Relaxed structures from a DFT study of Hf(NMe2)4 adsorbed on β-Si3N4(0001) with 6.0 OH and 6.0 NH per nm²

They can include metastable forms and reference structures, such as a clean host or a free molecule. Learned potentials proposed many of the starting structures, and made any amorphous part.

A slab (C8H60HfN64O9Si45), relaxed in r2SCAN+rVV10 with the first 60 atoms held:
187
Lattice="13.1581 0 0 -6.5791 11.3953 0 0 0 32" pbc="T T F"
H 10.907 0.976 5
H 6.859 1.361 5
H 1.971 1.461 5
H 4.328 4.775 5
H 0.28 5.159 5
H 8.55 5.26 5
H -2.251 8.573 5
H 6.859 8.957 5
H 1.971 9.058 5
H 4.546 1.866 5.36
H -0.657 2.727 5.36
H 9.268 3.005 5.359
H -2.033 5.664 5.36
H 5.922 6.525 5.36
H 2.689 6.803 5.359
H 4.546 9.463 5.36
H -0.657 10.323 5.36
H -3.89 10.602 5.359
N 8.772 0 6.197
Si 10.487 0.212 6.197
Si 7.731 1.379 6.197
Si 1.52 2.207 6.197
N -0.203 2.392 6.197
N 4.609 2.426 6.197
N 8.752 2.779 6.197
N 2.193 3.798 6.197
Si 3.908 4.011 6.197
Si 1.152 5.177 6.197
Si 8.099 6.006 6.197
N -1.97 6.225 6.197
N 6.376 6.191 6.197
N 2.173 6.577 6.197
N -4.386 7.597 6.197
Si -2.672 7.809 6.197
Si 7.731 8.975 6.197
Si 1.52 9.804 6.197
N -0.203 9.989 6.197
N 4.609 10.023 6.197
N -4.406 10.375 6.197
N 4.386 0 7.649
N 10.985 1.02 7.649
N 1.97 1.372 7.649
N 6.782 1.406 7.649
Si 5.059 1.591 7.649
Si -1.152 2.42 7.649
Si 9.251 3.586 7.649
N -2.193 3.799 7.649
N 4.406 4.818 7.649
N 0.203 5.205 7.649
N 8.549 5.171 7.649
Si -1.52 5.389 7.649
Si 5.427 6.218 7.649
Si 2.672 7.384 7.649
N 4.386 7.597 7.649
N -2.173 8.617 7.649
N 1.97 8.969 7.649
N 6.782 9.003 7.649
Si 5.059 9.188 7.649
Si -1.152 10.017 7.649
Si -3.908 11.183 7.649
N 8.767 -0.001 9.112
Si 10.488 0.203 9.107
Si 7.739 1.391 9.099
Si 1.509 2.21 9.1
N -0.212 2.404 9.092
N 4.618 2.409 9.102
N 8.75 2.797 9.097
N 2.196 3.8 9.129
Si 3.916 3.997 9.1
Si 1.159 5.189 9.102
Si 8.081 6.007 9.1
N -1.964 6.211 9.096
N 6.354 6.198 9.103
N 2.187 6.587 9.098
N 8.769 7.599 9.128
Si -2.666 7.794 9.094
Si 7.736 8.99 9.102
Si 1.509 9.807 9.097
N -0.219 9.989 9.098
N 4.611 10.005 9.1
N -4.389 10.389 9.104
N 10.978 1 10.54
Si -1.18 2.403 10.544
N -2.164 8.591 10.548
N 1.945 8.97 10.547
N 1.979 1.389 10.558
N 6.806 1.433 10.558
Si 5.089 1.587 10.563
Si 9.237 3.603 10.562
N 10.947 3.799 10.612
N 4.418 4.789 10.557
N 0.215 5.221 10.553
N 8.506 5.178 10.558
Si -1.508 5.368 10.552
Si 5.409 6.21 10.565
Si 2.665 7.399 10.56
N 6.801 9.045 10.559
Si 5.07 9.202 10.572
Si -1.154 9.997 10.561
Si -3.895 11.21 10.555
N 4.386 7.604 10.666
N -2.179 11.392 10.663
N -0.187 2.432 11.917
Si 7.755 1.361 12.022
Si 1.47 2.226 12.002
N 4.558 2.436 11.972
N 8.776 2.744 11.986
Si 3.879 4.012 12.018
Si 1.126 5.147 12.033
Si 8.111 6.025 12.023
N -2.035 6.219 11.956
N 6.405 6.239 11.977
N 2.187 6.506 11.953
Si -2.685 7.802 12.004
Si 7.732 8.981 12.025
Si 1.557 9.829 12.01
N -0.158 10.015 11.972
N 4.572 10.052 11.99
N -4.379 10.36 11.993
N 8.789 0.004 12.14
Si 10.519 0.285 12.085
N 2.18 3.781 12.187
N -4.388 7.616 12.171
H 4.128 1.807 12.646
H 9.592 2.573 12.59
H -2.499 5.593 12.614
H 2.953 6.429 12.62
H 6.102 6.969 12.622
H 4.05 9.435 12.613
H -3.587 10.22 12.625
H -0.453 10.753 12.613
H -0.798 2.138 12.701
H 1.836 0.32 13.011
H -1.248 8.995 13.113
H 5.944 9.568 13.087
H 6.041 1.986 13.227
H 8.512 4.218 13.178
H 5.285 5.221 13.169
H -0.593 5.812 13.189
H 1.867 8.024 13.209
O 11.006 1.195 13.276
O 1.838 1.273 13.328
O 6.753 1.332 13.319
O 4.382 4.879 13.31
O 0.173 5.235 13.349
O 8.625 5.179 13.319
O -2.151 8.659 13.286
O 2.064 8.971 13.309
O 6.725 9.009 13.31
H 12.324 1.1 14.402
H 2.587 4.742 14.872
H -1.762 10.374 14.898
H 1.132 3.783 14.989
H -3.683 8.782 15.037
H 4.569 0.659 15.358
N -0.465 1.1 15.379
H -0.877 3.17 15.504
C 2.055 4.041 15.521
H 6.093 10.381 15.477
N -3.728 10.834 15.529
C -2.286 11.024 15.606
Hf 1.799 1.149 15.721
H 4.512 11.152 15.684
N 2.85 2.864 15.805
H 4.755 3.768 15.842
H -5.19 9.335 15.76
C -4.106 9.456 15.787
H 10.911 2.119 15.882
C 5.575 11.229 15.928
C -1.169 2.245 16.002
H 1.771 4.582 16.439
C 4.082 3.189 16.488
H -1.895 10.801 16.611
H 4.604 2.285 16.807
H -3.745 9.122 16.771
H 5.711 11.207 17.008
H -0.913 2.302 17.059
H 3.889 3.792 17.388
N 1.474 1.06 17.747
H -5.248 10.357 17.909
H 1.515 3.144 18.051
C -5.264 11.25 18.534
C 1.404 2.218 18.615
H -6.214 11.25 19.093
H 0.444 2.264 19.154
H -4.461 11.149 19.28
H 2.194 2.194 19.381

A slab (C8H60HfN64O9Si45), relaxed in r2SCAN+rVV10 with the first 60 atoms held:
187
Lattice="13.1581 0 0 -6.5791 11.3953 0 0 0 32" pbc="T T F"
H 10.907 0.976 5
H 6.859 1.361 5
H 1.971 1.461 5
H 4.328 4.775 5
H 0.28 5.159 5
H 8.55 5.26 5
H -2.251 8.573 5
H 6.859 8.957 5
H 1.971 9.058 5
H 4.546 1.866 5.36
H -0.657 2.727 5.36
H 9.268 3.005 5.359
H -2.033 5.664 5.36
H 5.922 6.525 5.36
H 2.689 6.803 5.359
H 4.546 9.463 5.36
H -0.657 10.323 5.36
H -3.89 10.602 5.359
N 8.772 0 6.197
Si 10.487 0.212 6.197
Si 7.731 1.379 6.197
Si 1.52 2.207 6.197
N -0.203 2.392 6.197
N 4.609 2.426 6.197
N 8.752 2.779 6.197
N 2.193 3.798 6.197
Si 3.908 4.011 6.197
Si 1.152 5.177 6.197
Si 8.099 6.006 6.197
N -1.97 6.225 6.197
N 6.376 6.191 6.197
N 2.173 6.577 6.197
N -4.386 7.597 6.197
Si -2.672 7.809 6.197
Si 7.731 8.975 6.197
Si 1.52 9.804 6.197
N -0.203 9.989 6.197
N 4.609 10.023 6.197
N -4.406 10.375 6.197
N 4.386 0 7.649
N 10.985 1.02 7.649
N 1.97 1.372 7.649
N 6.782 1.406 7.649
Si 5.059 1.591 7.649
Si -1.152 2.42 7.649
Si 9.251 3.586 7.649
N -2.193 3.799 7.649
N 4.406 4.818 7.649
N 0.203 5.205 7.649
N 8.549 5.171 7.649
Si -1.52 5.389 7.649
Si 5.427 6.218 7.649
Si 2.672 7.384 7.649
N 4.386 7.597 7.649
N -2.173 8.617 7.649
N 1.97 8.969 7.649
N 6.782 9.003 7.649
Si 5.059 9.188 7.649
Si -1.152 10.017 7.649
Si -3.908 11.183 7.649
N 8.767 0 9.121
Si 10.488 0.203 9.096
Si 7.738 1.391 9.098
Si 1.505 2.207 9.1
N -0.221 2.401 9.099
N 4.611 2.405 9.101
N 8.76 2.794 9.099
N 2.194 3.798 9.128
Si 3.916 3.997 9.099
Si 1.163 5.192 9.099
Si 8.085 6.007 9.097
N -1.959 6.209 9.101
N 6.361 6.188 9.096
N 2.186 6.592 9.101
N -4.381 7.592 9.116
Si -2.665 7.796 9.096
Si 7.738 8.98 9.105
Si 1.506 9.805 9.103
N -0.221 9.994 9.099
N 4.607 10.011 9.098
N -4.394 10.385 9.099
N 10.953 1.032 10.535
N -2.159 8.591 10.549
N 6.803 8.998 10.545
N 1.937 1.372 10.554
N 6.796 1.43 10.553
Si 5.073 1.577 10.56
Si -1.175 2.411 10.554
Si 9.245 3.605 10.56
N 4.426 4.788 10.552
N 0.227 5.231 10.557
N 8.517 5.172 10.552
Si -1.495 5.392 10.563
Si 5.416 6.212 10.557
Si 2.679 7.411 10.561
N 4.392 7.598 10.636
N 1.947 8.975 10.559
Si 5.087 9.194 10.565
Si -1.162 10.003 10.562
Si -3.927 11.187 10.57
N -2.194 3.81 10.662
N -2.202 11.388 10.666
N 4.609 10.08 11.933
Si 10.483 0.213 12.007
Si 7.735 1.357 12.016
Si 1.53 2.215 12.018
N -0.173 2.436 11.963
N 4.558 2.427 11.972
N 8.761 2.738 11.975
Si 3.9 4.013 12.015
Si 1.166 5.163 12.02
Si 8.106 6.023 12.011
N -2.005 6.244 11.977
N 6.398 6.231 11.98
N 2.2 6.531 11.97
Si -2.699 7.818 12.005
Si 1.552 9.809 12.036
N -0.161 10.029 11.964
N -4.418 10.322 11.983
N -4.386 7.595 12.145
Si 7.668 8.952 12.067
N 8.779 0.002 12.163
N 2.2 3.795 12.171
H 4.069 1.804 12.614
H 9.55 2.616 12.609
H -0.474 3.164 12.61
H -2.494 5.617 12.616
H 2.979 6.45 12.622
H 6.148 7.035 12.573
H -3.621 10.2 12.609
H -0.464 10.751 12.616
H 5.107 9.714 12.755
H 1.869 0.395 13.143
H 5.292 5.282 13.097
H 11.871 1.428 13.16
H 5.998 1.957 13.19
H 8.46 4.207 13.166
H -0.566 5.768 13.195
H 1.836 8.001 13.21
H -1.31 9.018 13.193
O 10.963 1.102 13.299
O 2.023 1.348 13.313
O 6.744 1.343 13.318
O 4.419 4.878 13.3
O 0.177 5.15 13.323
O 8.61 5.161 13.313
O -2.219 8.687 13.314
O 6.654 8.876 13.286
O 1.963 8.953 13.361
H 7.137 8.694 14.683
H 4.34 9.163 14.987
H 4.311 10.924 15.022
H 3.282 5.981 15.091
H -3.871 7.65 15.064
H -4.11 9.986 15.171
H 7.931 6.576 15.396
C 4.032 10.033 15.591
H 5.432 4.908 15.704
C 8.444 7.475 15.737
N 7.517 8.626 15.707
H 2.94 9.988 15.661
H -5.589 10.734 15.815
H 2.832 7.519 15.86
C -4.907 9.889 15.916
C 3.313 6.554 16.023
N 4.682 6.734 16.477
C 5.375 5.465 16.647
H 2.725 6.002 16.769
H 8.823 7.32 16.751
H -4.445 9.909 16.906
N 4.672 10.013 16.907
H 6.403 5.624 17.002
Hf 5.744 8.343 17.015
H 11.237 0.7 17.227
H 4.872 4.827 17.387
C 4.335 11.163 17.71
H 3.249 11.235 17.861
H 7.074 10.128 18.689
H 4.808 11.099 18.691
N 6.508 8.102 18.862
H 6.047 6.124 19.375
C 7.136 9.295 19.401
H -4.957 9.133 19.622
C 6.548 6.997 19.794
H 7.581 6.714 20.04
H 6.649 9.628 20.328
H 6.046 7.253 20.737

A slab (C8H60HfN64O9Si45), relaxed in r2SCAN+rVV10 with the first 60 atoms held:
187
Lattice="13.1581 0 0 -6.5791 11.3953 0 0 0 32" pbc="T T F"
H 10.907 0.976 5
H 6.859 1.361 5
H 1.971 1.461 5
H 4.328 4.775 5
H 0.28 5.159 5
H 8.55 5.26 5
H -2.251 8.573 5
H 6.859 8.957 5
H 1.971 9.058 5
H 4.546 1.866 5.36
H -0.657 2.727 5.36
H 9.268 3.005 5.359
H -2.033 5.664 5.36
H 5.922 6.525 5.36
H 2.689 6.803 5.359
H 4.546 9.463 5.36
H -0.657 10.323 5.36
H -3.89 10.602 5.359
N 8.772 0 6.197
Si 10.487 0.212 6.197
Si 7.731 1.379 6.197
Si 1.52 2.207 6.197
N -0.203 2.392 6.197
N 4.609 2.426 6.197
N 8.752 2.779 6.197
N 2.193 3.798 6.197
Si 3.908 4.011 6.197
Si 1.152 5.177 6.197
Si 8.099 6.006 6.197
N -1.97 6.225 6.197
N 6.376 6.191 6.197
N 2.173 6.577 6.197
N -4.386 7.597 6.197
Si -2.672 7.809 6.197
Si 7.731 8.975 6.197
Si 1.52 9.804 6.197
N -0.203 9.989 6.197
N 4.609 10.023 6.197
N -4.406 10.375 6.197
N 4.386 0 7.649
N 10.985 1.02 7.649
N 1.97 1.372 7.649
N 6.782 1.406 7.649
Si 5.059 1.591 7.649
Si -1.152 2.42 7.649
Si 9.251 3.586 7.649
N -2.193 3.799 7.649
N 4.406 4.818 7.649
N 0.203 5.205 7.649
N 8.549 5.171 7.649
Si -1.52 5.389 7.649
Si 5.427 6.218 7.649
Si 2.672 7.384 7.649
N 4.386 7.597 7.649
N -2.173 8.617 7.649
N 1.97 8.969 7.649
N 6.782 9.003 7.649
Si 5.059 9.188 7.649
Si -1.152 10.017 7.649
Si -3.908 11.183 7.649
Si 10.495 0.195 9.096
Si 7.741 1.385 9.1
Si 1.503 2.208 9.098
N -0.223 2.399 9.099
N 4.62 2.417 9.102
N 8.763 2.79 9.104
N 2.186 3.796 9.114
Si 3.905 4.001 9.1
Si 1.157 5.188 9.097
Si 8.085 6.01 9.095
N -1.969 6.207 9.099
N 6.359 6.19 9.098
N 2.18 6.59 9.098
N -4.386 7.6 9.123
Si -2.665 7.798 9.099
Si 7.741 8.992 9.1
Si 1.507 9.806 9.096
N -0.218 9.995 9.098
N 4.617 10.003 9.102
N -4.387 10.389 9.101
N 2.197 11.393 9.115
N 11 0.993 10.546
N 1.939 1.373 10.549
N 4.372 4.819 10.545
N 0.211 5.228 10.547
N 8.545 5.184 10.542
N -2.157 8.596 10.549
N 1.946 8.971 10.546
N 6.807 1.41 10.553
Si 5.088 1.608 10.573
Si -1.164 2.406 10.562
Si 9.235 3.603 10.57
Si -1.509 5.383 10.561
Si 5.411 6.196 10.561
Si 2.667 7.399 10.559
N 6.804 9.03 10.554
Si 5.083 9.175 10.563
Si -1.161 10.012 10.56
Si -3.904 11.207 10.564
N 4.395 0.013 10.668
N 10.957 3.794 10.673
N 4.385 7.594 10.659
N 4.588 2.5 11.943
N 6.434 6.197 11.923
Si 10.481 0.213 12.007
Si 7.721 1.352 12.027
Si 1.542 2.217 12.015
N -0.169 2.42 11.968
N 8.737 2.741 11.996
Si 3.887 4.041 12.022
Si 1.143 5.159 12.012
Si 8.116 6.028 11.999
N -2.013 6.243 11.971
N 2.166 6.54 11.972
Si -2.682 7.826 12.016
Si 7.731 8.959 12.024
Si 1.544 9.816 12.008
N -0.162 10.013 11.968
N 4.577 10.031 11.972
N -4.389 10.331 11.966
N 2.179 3.802 12.13
N 2.209 11.394 12.126
N -4.377 7.605 12.159
H 9.53 2.63 12.629
H -0.466 3.148 12.618
H -2.5 5.623 12.618
H 2.942 6.438 12.626
H 4.104 9.41 12.628
H -3.618 10.241 12.627
H -0.456 10.745 12.616
H 5.992 6.587 12.746
H 4.467 1.907 12.755
H 1.85 0.426 13.214
H 11.865 1.413 13.188
H 8.444 4.248 13.22
H -0.579 5.762 13.206
H 1.876 8.03 13.21
H -1.289 9.017 13.193
H 6.027 9.59 13.223
O 10.957 1.077 13.31
O 6.696 1.191 13.267
O 2.013 1.377 13.333
O 4.256 4.971 13.304
O 0.157 5.135 13.318
O 8.636 5.198 13.312
O -2.196 8.687 13.32
O 2.056 8.98 13.318
O 6.771 8.976 13.342
H 4.903 4.812 14.028
H 6.547 1.693 14.113
H 4.43 0.799 14.635
H 10.163 3.478 14.707
H 5.334 7.048 14.697
H 4.014 2.495 14.926
H 7.006 6.498 14.915
H 9.222 2.049 15.165
C 4.491 1.617 15.366
C 6.027 6.558 15.394
C 9.648 2.981 15.542
H 0.066 11.319 15.616
N 5.869 1.899 15.736
H 3.483 5.7 15.664
H 9.542 5.696 15.683
N 5.55 5.235 15.77
N 8.629 3.834 16.108
H 3.891 1.306 16.233
C 6.506 0.731 16.346
H 10.42 2.722 16.28
H 6.111 7.224 16.265
C 4.224 5.324 16.38
Hf 6.668 3.648 16.474
C 9.147 5.124 16.531
H 7.501 0.989 16.731
H 3.874 4.337 16.703
H 8.353 5.733 16.988
H 5.914 0.342 17.184
H 9.94 5.013 17.284
H 4.224 5.985 17.256
H 4.501 2.738 18.258
N 6.434 3.549 18.491
C 5.194 3.045 19.048
H 8.32 4.241 19.105
C 7.382 3.882 19.532
H 5.368 2.165 19.684
H 4.681 3.799 19.663
H 7.614 3.009 20.16
H 6.993 4.665 20.2

A slab (C8H60HfN64O9Si45), relaxed in r2SCAN+rVV10 with the first 60 atoms held:
187
Lattice="13.1581 0 0 -6.5791 11.3953 0 0 0 32" pbc="T T F"
H 10.907 0.976 5
H 6.859 1.361 5
H 1.971 1.461 5
H 4.328 4.775 5
H 0.28 5.159 5
H 8.55 5.26 5
H -2.251 8.573 5
H 6.859 8.957 5
H 1.971 9.058 5
H 4.546 1.866 5.36
H -0.657 2.727 5.36
H 9.268 3.005 5.359
H -2.033 5.664 5.36
H 5.922 6.525 5.36
H 2.689 6.803 5.359
H 4.546 9.463 5.36
H -0.657 10.323 5.36
H -3.89 10.602 5.359
N 8.772 0 6.197
Si 10.487 0.212 6.197
Si 7.731 1.379 6.197
Si 1.52 2.207 6.197
N -0.203 2.392 6.197
N 4.609 2.426 6.197
N 8.752 2.779 6.197
N 2.193 3.798 6.197
Si 3.908 4.011 6.197
Si 1.152 5.177 6.197
Si 8.099 6.006 6.197
N -1.97 6.225 6.197
N 6.376 6.191 6.197
N 2.173 6.577 6.197
N -4.386 7.597 6.197
Si -2.672 7.809 6.197
Si 7.731 8.975 6.197
Si 1.52 9.804 6.197
N -0.203 9.989 6.197
N 4.609 10.023 6.197
N -4.406 10.375 6.197
N 4.386 0 7.649
N 10.985 1.02 7.649
N 1.97 1.372 7.649
N 6.782 1.406 7.649
Si 5.059 1.591 7.649
Si -1.152 2.42 7.649
Si 9.251 3.586 7.649
N -2.193 3.799 7.649
N 4.406 4.818 7.649
N 0.203 5.205 7.649
N 8.549 5.171 7.649
Si -1.52 5.389 7.649
Si 5.427 6.218 7.649
Si 2.672 7.384 7.649
N 4.386 7.597 7.649
N -2.173 8.617 7.649
N 1.97 8.969 7.649
N 6.782 9.003 7.649
Si 5.059 9.188 7.649
Si -1.152 10.017 7.649
Si -3.908 11.183 7.649
N 8.774 0.004 9.122
Si 10.493 0.2 9.098
Si 7.737 1.39 9.102
Si 1.503 2.207 9.1
N -0.223 2.4 9.102
N 4.615 2.408 9.101
N 8.765 2.79 9.099
N 2.192 3.798 9.128
Si 3.914 3.994 9.098
Si 1.159 5.191 9.098
Si 8.085 6.007 9.097
N -1.969 6.208 9.1
N 6.358 6.189 9.1
N 2.189 6.588 9.099
N 8.765 7.595 9.115
Si -2.671 7.801 9.107
Si 7.739 8.987 9.096
Si 1.51 9.807 9.097
N -0.214 9.997 9.098
N 4.617 10.009 9.098
N -4.402 10.39 9.096
N 8.52 5.17 10.549
N -2.189 8.598 10.548
N 1.996 8.991 10.539
N 6.798 9.031 10.549
N 10.998 0.995 10.553
N 1.934 1.372 10.554
N 6.797 1.423 10.558
Si 5.076 1.572 10.561
Si -1.168 2.412 10.563
Si 9.244 3.601 10.562
N 4.416 4.787 10.555
N 0.218 5.234 10.552
Si -1.508 5.402 10.571
Si 5.418 6.197 10.562
Si 2.677 7.411 10.552
Si 5.078 9.184 10.558
Si -1.165 9.989 10.562
Si -3.911 11.196 10.558
N -2.199 11.391 10.636
N -2.194 3.807 10.668
N 4.397 7.593 10.66
N -0.159 9.967 11.93
Si 10.462 0.22 12.016
Si 7.716 1.348 12.034
Si 1.531 2.215 12.019
N -0.173 2.432 11.975
N 4.558 2.43 11.969
N 8.765 2.719 11.962
Si 3.89 4.01 12.018
Si 1.158 5.168 12.01
Si 8.12 6.022 12.009
N 6.409 6.212 11.976
N -2.01 6.256 11.987
N 2.198 6.534 11.963
Si 7.74 8.959 12.008
Si 1.515 9.807 12.011
N 4.564 10.036 11.973
N -4.386 10.335 11.979
N 8.768 7.596 12.144
Si -2.662 7.869 12.075
N 2.189 3.799 12.168
N 2.187 11.387 12.164
H 4.084 1.801 12.617
H 9.541 2.623 12.617
H -0.473 3.163 12.619
H -2.509 5.631 12.621
H 2.982 6.426 12.607
H 6.113 6.952 12.613
H 4.068 9.412 12.61
H -3.565 10.147 12.571
H -0.727 9.671 12.734
H 1.928 0.392 13.13
H -0.594 5.794 13.121
H 5.984 9.568 13.149
H 11.852 1.415 13.198
H 6.011 2.016 13.201
H 8.461 4.215 13.185
H 5.278 5.213 13.188
H 1.868 7.999 13.164
O 10.944 1.084 13.319
O 2.04 1.349 13.31
O 4.373 4.876 13.319
O 0.157 5.187 13.303
O 8.628 5.167 13.313
O -2.218 8.774 13.29
O 2.019 8.95 13.316
O 6.731 8.956 13.3
O 6.767 1.423 13.358
H -1.9 9.363 14.647
H 4.262 0.292 14.801
H -0.062 10.963 14.859
H -1.476 4.853 15.119
H -3.797 7.439 15.058
H 7.811 8.234 15.265
H 0.338 9.313 15.355
H 0.535 6.23 15.588
N -1.699 9.823 15.596
C -0.265 10.187 15.603
H -3.603 10.738 15.575
C -2.552 11.026 15.64
H 8.038 6.558 15.825
C 8.51 7.545 15.75
H -2.996 5.242 15.945
C -1.914 5.182 16.067
N -1.374 6.465 16.478
H 4.19 0.185 16.567
C 0.08 6.462 16.558
H 0.024 10.562 16.588
H -1.693 4.407 16.814
H 0.456 7.444 16.878
Hf -2.227 8.192 17.013
N -4.21 8.045 17.052
H 0.442 5.725 17.289
H 7.145 9.005 17.57
C 7.857 8.27 17.968
H 7.298 7.343 18.153
H -3.012 10.302 18.597
N -1.538 8.803 18.799
H -4.928 8.635 18.927
H -0.033 7.444 19.316
C -2.226 9.984 19.295
H -1.54 10.833 19.424
C -0.514 8.341 19.707
H 0.261 9.105 19.863
H -2.713 9.796 20.262
H -0.934 8.097 20.692

A slab (C8H60HfN64O9Si45), relaxed in r2SCAN+rVV10 with the first 60 atoms held:
187
Lattice="13.1581 0 0 -6.5791 11.3953 0 0 0 32" pbc="T T F"
H 10.907 0.976 5
H 6.859 1.361 5
H 1.971 1.461 5
H 4.328 4.775 5
H 0.28 5.159 5
H 8.55 5.26 5
H -2.251 8.573 5
H 6.859 8.957 5
H 1.971 9.058 5
H 4.546 1.866 5.36
H -0.657 2.727 5.36
H 9.268 3.005 5.359
H -2.033 5.664 5.36
H 5.922 6.525 5.36
H 2.689 6.803 5.359
H 4.546 9.463 5.36
H -0.657 10.323 5.36
H -3.89 10.602 5.359
N 8.772 0 6.197
Si 10.487 0.212 6.197
Si 7.731 1.379 6.197
Si 1.52 2.207 6.197
N -0.203 2.392 6.197
N 4.609 2.426 6.197
N 8.752 2.779 6.197
N 2.193 3.798 6.197
Si 3.908 4.011 6.197
Si 1.152 5.177 6.197
Si 8.099 6.006 6.197
N -1.97 6.225 6.197
N 6.376 6.191 6.197
N 2.173 6.577 6.197
N -4.386 7.597 6.197
Si -2.672 7.809 6.197
Si 7.731 8.975 6.197
Si 1.52 9.804 6.197
N -0.203 9.989 6.197
N 4.609 10.023 6.197
N -4.406 10.375 6.197
N 4.386 0 7.649
N 10.985 1.02 7.649
N 1.97 1.372 7.649
N 6.782 1.406 7.649
Si 5.059 1.591 7.649
Si -1.152 2.42 7.649
Si 9.251 3.586 7.649
N -2.193 3.799 7.649
N 4.406 4.818 7.649
N 0.203 5.205 7.649
N 8.549 5.171 7.649
Si -1.52 5.389 7.649
Si 5.427 6.218 7.649
Si 2.672 7.384 7.649
N 4.386 7.597 7.649
N -2.173 8.617 7.649
N 1.97 8.969 7.649
N 6.782 9.003 7.649
Si 5.059 9.188 7.649
Si -1.152 10.017 7.649
Si -3.908 11.183 7.649
N 8.767 -0.001 9.112
Si 10.488 0.203 9.107
Si 7.739 1.391 9.099
Si 1.509 2.209 9.1
N -0.212 2.403 9.092
N 4.618 2.409 9.103
N 8.75 2.797 9.096
N 2.196 3.8 9.129
Si 3.916 3.997 9.1
Si 1.159 5.189 9.101
Si 8.081 6.006 9.1
N -1.965 6.211 9.096
N 6.354 6.198 9.103
N 2.188 6.587 9.098
N 8.769 7.599 9.128
Si -2.666 7.794 9.094
Si 7.736 8.991 9.102
Si 1.509 9.807 9.097
N -0.219 9.989 9.098
N 4.611 10.005 9.1
N -4.389 10.39 9.105
N 10.978 1 10.541
Si -1.18 2.403 10.544
N -2.164 8.591 10.548
N 1.946 8.97 10.547
N 1.979 1.389 10.559
N 6.806 1.433 10.558
Si 5.089 1.587 10.564
Si 9.236 3.603 10.561
N 10.947 3.799 10.611
N 4.417 4.789 10.557
N 0.214 5.222 10.551
N 8.506 5.177 10.558
Si -1.508 5.367 10.551
Si 5.409 6.21 10.565
Si 2.666 7.399 10.56
N 6.801 9.045 10.559
Si 5.07 9.202 10.572
Si -1.154 9.997 10.561
Si -3.896 11.21 10.556
N 4.386 7.604 10.666
N -2.179 11.392 10.664
N -0.188 2.432 11.917
Si 7.756 1.361 12.021
Si 1.47 2.226 12.004
N 4.558 2.437 11.972
N 8.776 2.744 11.986
Si 3.877 4.013 12.019
Si 1.125 5.149 12.032
Si 8.11 6.024 12.023
N -2.036 6.218 11.955
N 6.405 6.238 11.978
N 2.187 6.506 11.952
Si -2.684 7.801 12.004
Si 7.734 8.979 12.025
Si 1.557 9.829 12.01
N -0.158 10.015 11.972
N 4.574 10.052 11.991
N -4.38 10.359 11.993
N 8.789 0.004 12.14
Si 10.519 0.285 12.086
N 2.178 3.782 12.186
N -4.388 7.614 12.17
H 4.128 1.807 12.645
H 9.592 2.573 12.59
H -2.5 5.592 12.612
H 2.953 6.429 12.62
H 6.102 6.968 12.623
H 4.049 9.435 12.613
H -3.587 10.219 12.623
H -0.452 10.753 12.612
H -0.798 2.141 12.702
H 1.832 0.323 13.021
H -1.247 8.99 13.118
H 5.944 9.562 13.086
H 6.042 1.986 13.227
H 8.512 4.218 13.178
H 5.279 5.22 13.176
H -0.599 5.816 13.177
H 1.868 8.023 13.208
O 11.005 1.196 13.276
O 1.837 1.276 13.332
O 6.753 1.331 13.319
O 4.375 4.879 13.313
O 0.168 5.241 13.345
O 8.625 5.178 13.319
O -2.152 8.656 13.287
O 2.065 8.97 13.308
O 6.726 9.003 13.309
H 12.303 1.11 14.413
H 2.486 4.746 14.841
H -1.796 10.511 14.764
H 1.058 3.753 14.996
H -3.622 8.805 15.075
H 4.489 0.768 15.29
N -0.481 1.075 15.388
H 6.187 10.355 15.364
C 1.98 4.045 15.512
N -3.736 10.86 15.539
C -2.301 11.114 15.525
H 4.57 11.028 15.629
Hf 1.779 1.167 15.732
H -0.965 3.115 15.656
N 2.807 2.895 15.809
H 4.683 3.857 15.83
C -4.041 9.473 15.832
H 10.851 1.993 15.923
H -5.119 9.307 15.855
C 5.631 11.148 15.867
C -1.236 2.146 16.076
H 1.692 4.599 16.421
C 4.034 3.257 16.481
H -1.831 10.887 16.493
H 4.586 2.369 16.794
H -3.626 9.17 16.805
H 5.777 11.072 16.944
H -1.002 2.132 17.14
H 3.829 3.853 17.383
N 1.452 1.083 17.757
H -5.205 10.379 17.945
H 1.439 3.172 18.037
C 1.354 2.249 18.611
C -5.263 11.279 18.557
H -6.223 11.256 19.099
H 0.396 2.277 19.154
H -4.47 11.213 19.318
H 2.147 2.255 19.375
